Relaxed surfaces of Na3SnMgAlO6 (C2)

Miller indices refer to the conventional cell with roughly a = 5.3 Å, b = 9.2 Å, c = 5.7 Å, beta = 108.1°. A slab's termination, or an adsorbate's site, needn't be the most stable one. Unless it was free, the lattice is the bulk crystal's, which may come from another functional.

A (131) slab (5 Al, 5 Mg, 15 Na, 30 O and 5 Sn atoms), relaxed in r2SCAN with the first 12 atoms held:
60
Lattice="7.0824 0 0 -3.1886 8.2187 0 0 0 24.0714" pbc="T T F"
O 6.51 0.302 11.806
O 0.828 3.05 11.949
O 2.041 5.635 11.911
Sn 1.359 1.039 12.037
Na 5.526 2.4 12.012
Al 2.654 3.778 12.035
Na -0.248 5.143 12.023
Mg 3.954 6.518 12.037
O 3.242 1.91 12.128
Na 1.088 7.898 12.066
O 4.491 4.478 12.159
O -1.175 7.295 12.265
O 3.953 1.531 7.406
Na 2.861 3.652 7.38
Na 1.675 0.819 7.48
Na 4.239 6.397 7.463
O -0.542 6.806 7.512
O 5.305 4.292 7.562
Sn 5.782 2.309 7.724
O 0.562 3.2 7.655
Mg 1.247 7.737 7.702
O 6.453 0.345 7.83
Al -0.048 5.09 7.836
O 1.836 5.698 7.766
O 0.06 5.011 9.695
Al 6.49 0.284 9.831
Na 3.555 1.659 9.812
O 5.879 2.15 9.752
Mg 0.721 3.015 9.845
Sn 2.022 5.761 9.834
Na -0.933 7.141 9.81
O 1.478 7.774 9.768
O 1.235 0.989 9.941
Na 4.878 4.42 9.881
O 3.889 6.645 9.906
O 2.65 3.799 10.062
O 2.679 3.789 14.008
O 1.407 0.905 14.125
Na 6.226 0.397 14.207
Mg 3.295 1.8 14.228
Sn 4.589 4.544 14.242
Na 1.707 5.874 14.222
O 4.081 6.551 14.175
Al -1.18 7.272 14.238
Na 0.479 3.16 14.276
O -0.599 5.407 14.31
O 0.664 7.979 14.319
O 5.259 2.554 14.374
Al 5.379 2.526 16.234
O -1.105 7.281 16.241
O 4.657 4.358 16.311
O 3.522 1.797 16.407
Mg -0.454 5.195 16.368
Sn 0.836 8.009 16.352
O 5.851 0.689 16.522
Na 1.055 1.189 16.563
O -0.049 3.224 16.552
Na 3.741 6.637 16.613
Na 2.344 3.866 16.71
O 1.4 6.103 16.665

A (10-1) slab (5 Al, 5 Mg, 15 Na, 30 O and 5 Sn atoms), relaxed in r2SCAN:
60
Lattice="6.3994 0 0 0 9.0972 0 0 0 24.087" pbc="T T F"
Na 3.178 3.033 7.384
Na 3.202 6.047 7.449
O 5.016 7.626 7.406
Na 3.155 0.021 7.517
O 5.075 4.403 7.529
O 5.05 1.604 7.565
Sn 6.327 0.01 7.734
O 1.236 1.61 7.666
Mg 6.299 6.009 7.705
Al 6.268 3.068 7.846
O 1.308 4.417 7.77
O 1.377 7.619 7.843
O 0.003 3.037 9.702
Na 4.573 1.552 9.85
Sn 1.453 4.554 9.839
Na 4.601 4.569 9.835
O 0.104 6.142 9.772
Na 4.612 7.534 9.837
Al 1.442 7.58 9.833
O 0.075 9.007 9.766
Mg 1.445 1.518 9.857
O 2.772 6.149 9.893
O 2.785 9.001 9.946
O 2.847 3.051 10.085
O 1.457 7.599 11.804
O 1.521 4.462 11.921
Na 6.071 0.021 12.044
O 1.542 1.585 11.963
Al 2.871 3.038 12.044
Na 6.071 2.995 12.044
Mg 2.871 6.066 12.044
Na 6.071 6.094 12.044
Sn 2.871 9.092 12.044
O 4.201 1.585 12.124
O 4.221 4.462 12.166
O 4.285 7.599 12.283
O 2.895 3.051 14.002
O 2.957 9.001 14.141
Mg 4.297 1.518 14.23
Na 1.17 1.552 14.237
Sn 4.289 4.554 14.248
O 2.97 6.149 14.194
Na 1.13 7.534 14.25
Na 1.142 4.569 14.252
O 5.638 6.142 14.315
Al 4.3 7.58 14.254
O 5.667 9.007 14.321
O 5.74 3.037 14.385
Al 5.873 3.068 16.241
O 4.366 7.619 16.244
O 4.435 4.417 16.317
Sn 5.814 0.01 16.353
O 4.507 1.61 16.421
Mg 5.842 6.009 16.382
O 0.692 1.604 16.522
Na 2.587 0.021 16.57
O 0.667 4.403 16.558
Na 2.54 6.047 16.638
Na 2.564 3.033 16.703
O 0.727 7.626 16.681
